Relaxed structures: Pa-3 PdSb2(110) on Pnnm In4Te3(010)

2 cells of PdSb2(110) on 2 of In4Te3(010), with [1-10] along [001]; the film is strained by −1.2% and −3.1% in the plane and +2.4% along its normal. The learned potential PET-MAD placed the film on the substrate, for up to three pairs of terminations. DFT then relaxed up to 6 Å on each side of the interface, with the rest of the substrate held and the rest of the film rigid, and the same atoms of each slab alone.

The interface (48 In, 24 Pd, 48 Sb and 36 Te atoms), relaxed in r2SCAN+rVV10:
156
Lattice="8.8999 0 0 0 12.8343 0 0 0 56" pbc="T T F"
Te 4.448 8.245 7.513
Te 8.898 8.245 7.513
In 4.447 11.348 7.935
In 8.897 11.348 7.935
In 2.222 8.19 9.272
In 6.672 8.19 9.272
Te 2.225 10.954 10.293
Te 6.675 10.954 10.293
In 2.232 6.761 11.666
In 6.682 6.761 11.666
Te 2.233 1.772 12.064
Te 6.683 1.772 12.064
In 4.448 10.904 12.261
In 8.898 10.904 12.261
Te 0.005 8.155 13.031
Te 4.455 8.155 13.031
In 2.22 4.37 13.186
In 6.67 4.37 13.186
In 0.011 0.576 13.531
In 4.461 0.576 13.531
Te 0 4.62 15.058
Te 4.45 4.62 15.058
In 2.225 7.755 15.442
In 6.675 7.755 15.442
Te 2.225 10.923 15.37
Te 6.675 10.923 15.37
In 0 1.874 15.995
In 4.45 1.874 15.995
In 0 10.96 17.158
In 4.45 10.96 17.158
In 2.225 5.079 17.711
In 6.675 5.079 17.711
Te 2.225 1.911 17.783
Te 6.675 1.911 17.783
Te 0 8.214 18.095
Te 4.45 8.214 18.095
In 0 12.512 19.475
In 4.45 12.512 19.475
In 2.225 8.41 19.965
In 6.675 8.41 19.965
Te 0 4.664 20.132
Te 4.45 4.664 20.132
Te 2.225 11.081 20.91
Te 6.675 11.081 20.91
In 0 1.993 21.077
In 4.45 1.993 21.077
In 2.225 6.095 21.566
In 6.675 6.095 21.566
Te 2.225 1.797 22.947
Te 6.675 1.797 22.947
Te 0 8.328 23.259
Te 4.45 8.328 23.259
In 0 11.496 23.331
In 4.45 11.496 23.331
In 2.225 4.543 23.884
In 6.675 4.543 23.884
In 2.225 8.291 25.047
In 6.675 8.291 25.047
In 0 1.338 25.6
In 4.45 1.338 25.6
Te 0 4.506 25.672
Te 4.45 4.506 25.672
Te 2.225 11.037 25.984
Te 6.675 11.037 25.984
In 2.197 7.031 27.567
In 6.671 7.018 27.564
In 4.451 10.803 27.825
In 8.898 10.83 27.834
Te 6.679 1.974 27.938
Te 2.218 1.937 27.976
Te 4.44 8.277 29.031
Te 8.885 8.296 29.034
In 2.255 4.62 29.055
In 6.648 4.634 29.09
In 4.469 0.441 29.162
In 8.869 0.462 29.196
Te 4.42 4.645 31.004
Te 8.874 4.596 31.044
In 4.558 1.841 31.538
In 0.01 1.782 31.628
Te 2.323 0.811 32.954
Te 6.699 0.678 33.052
In 7.678 6.304 33.484
Sb 5.789 10.203 34.219
Sb 5.962 3.859 34.345
In 4.237 6.935 34.373
Sb 0.835 11.902 35.312
Sb 0.996 5.479 35.408
Pd 6.484 7.927 35.447
Pd 2.117 1.372 35.553
Pd 6.435 1.552 35.556
Sb 3.309 3.708 35.581
Pd 2.075 7.844 35.622
Sb 3.197 10.237 35.577
Sb 8.721 8.811 36.544
Sb 6.472 11.887 36.474
Sb 8.758 2.317 36.573
Sb 6.53 5.514 36.629
Sb 3.148 0.629 37.823
Pd 8.796 4.691 37.803
Sb 5.483 8.688 37.849
Pd 8.736 11.127 37.781
Sb 5.454 2.245 37.896
Pd 4.301 4.644 37.884
Sb 3.199 7.045 37.857
Pd 4.292 11.067 37.875
Sb 8.757 0.691 38.926
Sb 8.765 7.136 38.9
Sb 2.068 3.848 39.039
Sb 2.036 10.277 39.028
Pd 2.095 1.474 40.186
Pd 6.543 1.474 40.184
Sb 7.704 3.888 40.19
Sb 5.383 5.481 40.176
Pd 2.095 7.891 40.186
Pd 6.543 7.891 40.184
Sb 7.704 10.305 40.19
Sb 5.383 11.898 40.176
Sb 2.098 5.496 41.344
Sb 2.098 11.913 41.344
Sb 4.325 2.288 41.378
Sb 4.325 8.705 41.378
Sb 7.608 0.676 42.531
Sb 1.032 2.279 42.544
Pd 4.322 4.683 42.536
Pd 8.772 4.687 42.534
Sb 7.608 7.093 42.531
Sb 1.032 8.696 42.544
Pd 4.322 11.101 42.536
Pd 8.772 11.104 42.534
Sb 4.407 0.662 43.707
Sb 4.407 7.079 43.707
Sb 6.567 3.913 43.849
Sb 6.567 10.331 43.849
Pd 2.119 1.455 44.81
Sb 0.985 5.501 44.777
Pd 2.119 7.872 44.81
Sb 0.985 11.918 44.777
Sb 3.253 3.822 44.873
Sb 3.253 10.239 44.873
Pd 6.607 1.479 44.972
Pd 6.607 7.896 44.972
Sb 6.685 5.53 46.246
Sb 6.685 11.947 46.246
Sb 8.857 2.284 46.29
Sb 8.857 8.701 46.29
Sb 3.185 0.529 47.1
Pd 4.381 4.589 47.053
Pd 0.118 4.795 47.12
Sb 3.185 6.946 47.1
Pd 4.381 11.007 47.053
Pd 0.118 11.212 47.12
Sb 5.543 2.276 47.364
Sb 5.543 8.693 47.364
Sb 0.671 0.576 48.479
Sb 0.671 6.993 48.479

The strained slab of Pa-3 PdSb2(110) alone (24 Pd and 48 Sb atoms), relaxed in r2SCAN+rVV10:
72
Lattice="8.8999 0 0 0 12.8343 0 0 0 28" pbc="T T F"
Sb 5.8 3.928 6.895
Sb 5.8 10.345 6.895
Sb 0.896 5.604 8.048
Sb 0.896 12.021 8.048
Sb 3.248 3.852 8.214
Sb 3.248 10.269 8.214
Pd 2.04 1.51 8.298
Pd 6.287 1.658 8.265
Pd 2.04 7.927 8.298
Pd 6.287 8.075 8.265
Sb 8.633 2.407 9.123
Sb 8.633 8.824 9.123
Sb 6.456 5.557 9.153
Sb 6.456 11.974 9.153
Pd 8.732 4.75 10.403
Pd 8.732 11.168 10.403
Sb 3.126 0.617 10.45
Pd 4.284 4.68 10.532
Sb 3.126 7.034 10.45
Pd 4.284 11.097 10.532
Sb 5.37 2.296 10.603
Sb 5.37 8.713 10.603
Sb 8.738 0.766 11.503
Sb 8.738 7.184 11.503
Sb 2.016 3.885 11.666
Sb 2.016 10.302 11.666
Pd 2.072 1.495 12.824
Pd 6.521 1.495 12.822
Sb 7.682 3.909 12.828
Sb 5.361 5.501 12.814
Pd 2.072 7.912 12.824
Pd 6.521 7.912 12.822
Sb 7.682 10.326 12.828
Sb 5.361 11.919 12.814
Sb 4.303 2.309 14.016
Sb 2.075 5.517 13.982
Sb 4.303 8.726 14.016
Sb 2.075 11.934 13.982
Sb 7.585 0.697 15.169
Sb 1.01 2.3 15.181
Pd 4.299 4.704 15.174
Pd 8.75 4.707 15.172
Sb 7.585 7.114 15.169
Sb 1.01 8.717 15.181
Pd 4.299 11.121 15.174
Pd 8.75 11.125 15.172
Sb 4.385 0.683 16.345
Sb 4.385 7.1 16.345
Sb 6.545 3.934 16.487
Sb 6.545 10.351 16.487
Pd 2.096 1.476 17.448
Sb 0.963 5.521 17.416
Pd 2.096 7.893 17.448
Sb 0.963 11.939 17.416
Sb 3.231 3.843 17.511
Sb 3.231 10.26 17.511
Pd 6.585 1.5 17.61
Pd 6.585 7.917 17.61
Sb 8.835 2.305 18.928
Sb 6.663 5.551 18.884
Sb 8.835 8.722 18.928
Sb 6.663 11.968 18.884
Sb 3.163 0.55 19.738
Pd 4.358 4.61 19.691
Sb 3.163 6.967 19.738
Pd 4.358 11.027 19.691
Pd 0.096 4.816 19.758
Pd 0.096 11.233 19.758
Sb 5.521 2.297 20.002
Sb 5.521 8.714 20.002
Sb 0.648 0.597 21.117
Sb 0.648 7.014 21.117

The interface (48 In, 24 Pd, 48 Sb and 36 Te atoms), relaxed in r2SCAN+rVV10:
156
Lattice="8.8999 0 0 0 12.8343 0 0 0 56" pbc="T T F"
Te 4.448 8.245 7.442
Te 8.898 8.245 7.442
In 4.447 11.348 7.864
In 8.897 11.348 7.864
In 2.222 8.19 9.201
In 6.672 8.19 9.201
Te 2.225 10.954 10.222
Te 6.675 10.954 10.222
In 2.232 6.761 11.595
In 6.682 6.761 11.595
Te 2.233 1.772 11.993
Te 6.683 1.772 11.993
In 4.448 10.904 12.19
In 8.898 10.904 12.19
Te 0.005 8.155 12.96
Te 4.455 8.155 12.96
In 2.22 4.37 13.115
In 6.67 4.37 13.115
In 0.011 0.576 13.46
In 4.461 0.576 13.46
Te 0 4.62 14.987
Te 4.45 4.62 14.987
Te 2.225 10.923 15.299
Te 6.675 10.923 15.299
In 2.225 7.755 15.371
In 6.675 7.755 15.371
In 0 1.874 15.924
In 4.45 1.874 15.924
In 0 10.96 17.088
In 4.45 10.96 17.088
In 2.225 5.079 17.64
In 6.675 5.079 17.64
Te 2.225 1.911 17.712
Te 6.675 1.911 17.712
Te 0 8.214 18.024
Te 4.45 8.214 18.024
In 0 12.512 19.405
In 4.45 12.512 19.405
In 2.225 8.41 19.894
In 6.675 8.41 19.894
Te 0 4.664 20.061
Te 4.45 4.664 20.061
Te 2.225 11.081 20.84
Te 6.675 11.081 20.84
In 0 1.993 21.006
In 4.45 1.993 21.006
In 2.225 6.095 21.496
In 6.675 6.095 21.496
Te 2.225 1.797 22.876
Te 6.675 1.797 22.876
Te 0 8.328 23.188
Te 4.45 8.328 23.188
In 0 11.496 23.26
In 4.45 11.496 23.26
In 2.225 4.543 23.813
In 6.675 4.543 23.813
In 2.225 8.291 24.977
In 6.675 8.291 24.977
In 0 1.338 25.529
In 4.45 1.338 25.529
Te 0 4.506 25.601
Te 4.45 4.506 25.601
Te 2.225 11.037 25.913
Te 6.675 11.037 25.913
In 2.207 7.044 27.492
In 6.649 7.01 27.493
In 8.897 10.792 27.747
In 4.453 10.827 27.77
Te 6.651 1.982 27.867
Te 2.218 1.861 28.011
In 2.273 4.6 28.92
Te 4.435 8.287 28.952
Te 8.885 8.267 28.952
In 8.784 0.402 29.126
In 6.631 4.634 29.053
In 4.534 0.43 29.195
Te 0.018 4.532 30.897
Te 4.356 4.648 30.977
In 8.808 1.699 31.565
In 4.426 1.846 31.589
Te 2.189 0.534 32.788
Te 6.649 2.06 33.401
In 7.585 5.012 33.597
In 4.115 5.563 34.237
Sb 3.248 2.761 35.32
Sb 3.116 9.21 35.327
Sb 0.715 10.84 35.296
Pd 2.008 0.38 35.446
Pd 6.342 6.539 35.45
Sb 0.902 4.412 35.472
Pd 2.042 6.804 35.546
Pd 6.304 0.508 35.556
Sb 8.579 7.742 36.278
Sb 6.272 10.847 36.289
Sb 8.643 1.227 36.486
Sb 6.264 4.169 36.552
Pd 8.56 3.613 37.745
Sb 5.359 7.571 37.703
Pd 4.136 9.973 37.71
Pd 8.507 10.049 37.67
Sb 2.936 12.347 37.709
Sb 5.242 1.111 37.832
Pd 4.071 3.545 37.804
Sb 3.046 5.987 37.801
Sb 8.541 6.113 38.711
Sb 8.538 12.428 38.818
Sb 1.848 2.725 38.933
Sb 1.848 9.183 38.876
Sb 5.19 10.809 40.04
Pd 1.871 0.351 40.08
Pd 6.361 0.389 40.105
Sb 7.493 2.817 40.092
Sb 5.202 4.421 40.068
Pd 1.87 6.798 40.063
Pd 6.368 6.827 40.07
Sb 7.496 9.243 40.079
Sb 1.888 4.396 41.233
Sb 1.888 10.813 41.233
Sb 4.115 1.188 41.267
Sb 4.115 7.605 41.267
Sb 0.822 1.179 42.433
Pd 4.112 3.583 42.426
Pd 8.562 3.587 42.424
Sb 7.398 5.993 42.421
Sb 0.822 7.596 42.433
Pd 4.112 10 42.426
Pd 8.562 10.004 42.424
Sb 7.398 12.411 42.421
Sb 4.167 5.976 43.594
Sb 4.167 12.393 43.594
Sb 6.353 2.808 43.701
Sb 6.353 9.225 43.701
Pd 1.888 0.343 44.733
Sb 0.745 4.375 44.69
Pd 1.888 6.76 44.733
Sb 0.745 10.792 44.69
Pd 6.374 0.402 44.842
Sb 3.046 2.723 44.761
Pd 6.374 6.819 44.842
Sb 3.046 9.14 44.761
Sb 6.421 4.431 46.046
Sb 6.421 10.848 46.046
Sb 8.624 1.157 46.22
Sb 8.624 7.574 46.22
Pd 4.119 3.55 46.995
Pd 8.728 3.68 47.043
Sb 3.037 5.965 47.037
Pd 4.119 9.967 46.995
Pd 8.728 10.097 47.043
Sb 3.037 12.382 47.037
Sb 5.434 1.279 47.265
Sb 5.434 7.696 47.265
Sb 1.97 3.181 48.429
Sb 1.97 9.598 48.429
Sb 0.519 5.891 48.532
Sb 0.519 12.308 48.532

The strained slab of Pa-3 PdSb2(110) alone (24 Pd and 48 Sb atoms), relaxed in r2SCAN+rVV10:
72
Lattice="8.8999 0 0 0 12.8343 0 0 0 26.88" pbc="T T F"
Sb 4.444 2.497 6.747
Sb 3.532 8.965 7.007
Pd 6.008 0.324 7.234
Pd 2.071 6.761 7.18
Pd 6.113 7.256 7.22
Sb 1.318 11.256 7.301
Pd 2.07 1.066 7.355
Sb 1.737 3.894 7.499
Sb 6.292 10.556 7.827
Sb 8.355 1.297 7.939
Sb 6.282 4.629 7.914
Sb 8.632 7.752 7.916
Pd 4.063 3.649 9.295
Pd 8.488 3.632 9.295
Pd 8.631 10.077 9.261
Pd 4.159 10.01 9.448
Sb 2.946 12.368 9.436
Sb 5.161 1.233 9.478
Sb 3.019 6.07 9.455
Sb 5.281 7.682 9.564
Sb 8.521 6.101 10.316
Sb 8.501 12.507 10.326
Sb 1.808 2.77 10.557
Sb 1.884 9.191 10.56
Pd 1.817 0.384 11.7
Pd 6.342 0.431 11.719
Sb 7.464 2.86 11.699
Sb 5.158 4.459 11.669
Pd 1.826 6.809 11.71
Pd 6.39 6.853 11.744
Sb 7.548 9.275 11.68
Sb 5.225 10.847 11.729
Sb 4.087 1.218 12.906
Sb 1.86 4.426 12.872
Sb 4.087 7.635 12.906
Sb 1.86 10.843 12.872
Sb 0.794 1.208 14.072
Pd 4.084 3.613 14.065
Pd 8.534 3.616 14.063
Sb 7.37 6.023 14.06
Sb 0.794 7.625 14.072
Pd 4.084 10.03 14.065
Pd 8.534 10.034 14.063
Sb 7.37 12.44 14.06
Sb 4.138 6.006 15.233
Sb 4.138 12.423 15.233
Sb 6.325 2.838 15.34
Sb 6.325 9.255 15.34
Sb 0.717 4.404 16.329
Sb 0.717 10.822 16.329
Pd 1.86 0.373 16.372
Sb 3.018 2.753 16.401
Pd 1.86 6.79 16.372
Sb 3.018 9.17 16.401
Pd 6.346 0.432 16.481
Pd 6.346 6.849 16.481
Sb 6.393 4.461 17.685
Sb 6.393 10.878 17.685
Sb 8.596 1.187 17.859
Sb 8.596 7.604 17.859
Pd 4.09 3.58 18.634
Pd 4.09 9.997 18.634
Pd 8.7 3.709 18.682
Sb 3.009 5.994 18.676
Pd 8.7 10.127 18.682
Sb 3.009 12.412 18.676
Sb 5.405 1.308 18.904
Sb 5.405 7.725 18.904
Sb 1.942 3.211 20.068
Sb 1.942 9.628 20.068
Sb 0.491 5.921 20.171
Sb 0.491 12.338 20.171

The interface (48 In, 24 Pd, 48 Sb and 36 Te atoms), relaxed in r2SCAN+rVV10:
156
Lattice="8.8999 0 0 0 12.8343 0 0 0 56" pbc="T T F"
Te 4.448 8.245 7.577
Te 8.898 8.245 7.577
In 4.447 11.348 7.998
In 8.897 11.348 7.998
In 2.222 8.19 9.336
In 6.672 8.19 9.336
Te 2.225 10.954 10.357
Te 6.675 10.954 10.357
In 2.232 6.761 11.729
In 6.682 6.761 11.729
Te 2.233 1.772 12.128
Te 6.683 1.772 12.128
In 4.448 10.904 12.325
In 8.898 10.904 12.325
Te 0.005 8.155 13.095
Te 4.455 8.155 13.095
In 2.22 4.37 13.249
In 6.67 4.37 13.249
In 0.011 0.576 13.595
In 4.461 0.576 13.595
Te 0 4.62 15.122
Te 4.45 4.62 15.122
Te 2.225 10.923 15.434
Te 6.675 10.923 15.434
In 2.225 7.755 15.506
In 6.675 7.755 15.506
In 0 1.874 16.058
In 4.45 1.874 16.058
In 0 10.96 17.222
In 4.45 10.96 17.222
Te 2.225 1.911 17.847
Te 6.675 1.911 17.847
In 2.225 5.079 17.775
In 6.675 5.079 17.775
Te 0 8.214 18.159
Te 4.45 8.214 18.159
In 0 12.512 19.539
In 4.45 12.512 19.539
In 2.225 8.41 20.029
In 6.675 8.41 20.029
Te 0 4.664 20.195
Te 4.45 4.664 20.195
Te 2.225 11.081 20.974
Te 6.675 11.081 20.974
In 0 1.993 21.141
In 4.45 1.993 21.141
In 2.225 6.095 21.63
In 6.675 6.095 21.63
Te 2.225 1.797 23.011
Te 6.675 1.797 23.011
Te 0 8.328 23.322
Te 4.45 8.328 23.322
In 0 11.496 23.394
In 4.45 11.496 23.394
In 2.225 4.543 23.947
In 6.675 4.543 23.947
In 2.225 8.291 25.111
In 6.675 8.291 25.111
In 0 1.338 25.664
In 4.45 1.338 25.664
Te 0 4.506 25.736
Te 4.45 4.506 25.736
Te 2.225 11.037 26.047
Te 6.675 11.037 26.047
In 2.218 7.012 27.606
In 6.649 6.986 27.599
In 0.002 10.766 27.886
In 4.447 10.788 27.898
Te 2.259 1.906 27.966
Te 6.675 1.803 28.173
In 6.704 4.545 29.038
In 2.248 4.586 29.039
Te 8.883 8.236 29.071
Te 4.446 8.251 29.076
In 0.121 0.366 29.295
In 4.364 0.379 29.355
Te 0.004 4.596 30.946
Te 4.435 4.617 31.01
In 0.22 1.833 31.635
In 4.315 1.831 31.753
Te 6.747 0.934 32.998
In 6.912 5.261 33.441
Te 2.167 1.977 33.719
In 2.837 4.914 33.751
Sb 0.461 6.148 35.044
Sb 7.74 9.091 35.035
Sb 7.479 2.716 35.104
Sb 8.887 11.998 35.146
Sb 4.173 10.702 36.249
Pd 0.818 1.79 36.312
Sb 4.293 4.328 36.342
Pd 5.398 1.972 36.516
Sb 6.575 6.062 36.468
Pd 0.919 8.287 36.489
Pd 5.56 8.473 36.472
Sb 6.427 12.407 36.607
Sb 0.968 4.341 37.319
Sb 3.117 1.071 37.52
Sb 3.257 7.513 37.461
Sb 0.915 10.715 37.521
Pd 3.203 5.137 38.691
Pd 3.202 11.533 38.694
Sb 8.825 1.176 38.763
Sb 6.522 2.814 38.764
Pd 7.691 5.191 38.762
Sb 8.835 7.582 38.832
Sb 6.546 9.246 38.751
Pd 7.642 11.632 38.844
Sb 3.202 2.733 39.834
Sb 3.243 9.123 39.821
Sb 5.417 5.986 39.935
Sb 5.378 12.403 39.965
Pd 1.006 1.957 41.094
Pd 5.456 1.954 41.096
Sb 8.742 4.364 41.091
Sb 2.166 5.966 41.103
Pd 1.006 8.374 41.094
Pd 5.456 8.371 41.096
Sb 8.742 10.781 41.091
Sb 2.166 12.383 41.103
Sb 7.683 1.139 42.283
Sb 5.446 4.348 42.262
Sb 7.683 7.556 42.283
Sb 5.446 10.765 42.262
Pd 3.167 5.168 43.427
Pd 7.735 5.174 43.423
Pd 3.167 11.585 43.427
Pd 7.735 11.591 43.423
Sb 4.343 1.157 43.485
Sb 1.988 2.749 43.501
Sb 4.343 7.574 43.485
Sb 1.988 9.166 43.501
Sb 7.698 2.784 44.602
Sb 7.698 9.201 44.602
Sb 1.026 5.946 44.866
Sb 1.026 12.363 44.866
Sb 6.464 5.852 45.605
Sb 6.464 12.269 45.605
Sb 4.187 4.193 45.675
Sb 4.187 10.61 45.675
Pd 5.467 1.879 45.853
Pd 0.968 1.987 45.932
Pd 5.467 8.296 45.853
Pd 0.968 8.405 45.932
Sb 3.223 1.147 47.284
Sb 0.963 4.34 47.271
Sb 3.223 7.564 47.284
Sb 0.963 10.757 47.271
Sb 7.75 1.229 47.624
Sb 7.75 7.646 47.624
Pd 7.318 4.956 47.876
Pd 7.318 11.373 47.876
Pd 3.464 5.016 47.973
Pd 3.464 11.433 47.973
Sb 5.432 3.078 48.427
Sb 5.432 9.495 48.427

The strained slab of Pa-3 PdSb2(110) alone (24 Pd and 48 Sb atoms), relaxed in r2SCAN+rVV10:
72
Lattice="8.8999 0 0 0 12.8343 0 0 0 26.88" pbc="T T F"
Sb 7.837 7.981 6.72
Sb 1.174 6.109 6.794
Sb 7.518 2.788 6.93
Sb 0.253 12.452 6.895
Sb 4.109 4.172 8.084
Sb 6.723 5.516 8.086
Pd 0.762 1.907 8.215
Sb 4.38 10.427 8.159
Sb 6.582 12.357 8.216
Pd 5.428 1.889 8.275
Pd 5.662 8.116 8.267
Pd 1.056 8.295 8.308
Sb 0.979 4.377 9.119
Sb 0.95 10.781 9.15
Sb 3.093 1.002 9.214
Sb 3.307 7.414 9.295
Pd 3.25 11.485 10.432
Sb 6.515 2.792 10.484
Pd 3.24 5.051 10.488
Pd 7.713 5.16 10.528
Sb 6.561 9.209 10.476
Pd 7.693 11.598 10.544
Sb 8.81 1.15 10.576
Sb 8.846 7.566 10.562
Sb 3.227 2.642 11.562
Sb 3.251 9.102 11.599
Sb 5.462 5.943 11.693
Sb 5.43 12.36 11.702
Pd 1.026 1.922 12.842
Pd 5.476 1.919 12.844
Sb 8.762 4.329 12.839
Pd 1.026 8.34 12.842
Pd 5.476 8.336 12.844
Sb 8.762 10.746 12.839
Sb 2.186 5.932 12.851
Sb 2.186 12.349 12.851
Sb 7.703 1.104 14.031
Sb 5.466 4.313 14.01
Sb 7.703 7.521 14.031
Sb 5.466 10.731 14.01
Sb 4.363 1.122 15.233
Sb 2.008 2.715 15.249
Pd 3.188 5.134 15.175
Pd 7.755 5.14 15.171
Sb 4.363 7.539 15.233
Sb 2.008 9.132 15.249
Pd 3.188 11.551 15.175
Pd 7.755 11.557 15.171
Sb 7.718 2.75 16.35
Sb 7.718 9.167 16.35
Sb 1.046 5.912 16.614
Sb 1.046 12.329 16.614
Sb 4.207 4.158 17.423
Sb 6.484 5.818 17.354
Sb 4.207 10.576 17.423
Sb 6.484 12.235 17.354
Pd 5.487 1.845 17.601
Pd 5.487 8.262 17.601
Pd 0.988 1.953 17.68
Pd 0.988 8.37 17.68
Sb 3.243 1.113 19.032
Sb 0.983 4.306 19.019
Sb 3.243 7.53 19.032
Sb 0.983 10.723 19.019
Sb 7.77 1.194 19.372
Sb 7.77 7.611 19.372
Pd 7.339 4.921 19.624
Pd 7.339 11.339 19.624
Pd 3.484 4.981 19.721
Pd 3.484 11.398 19.721
Sb 5.452 3.043 20.175
Sb 5.452 9.46 20.175
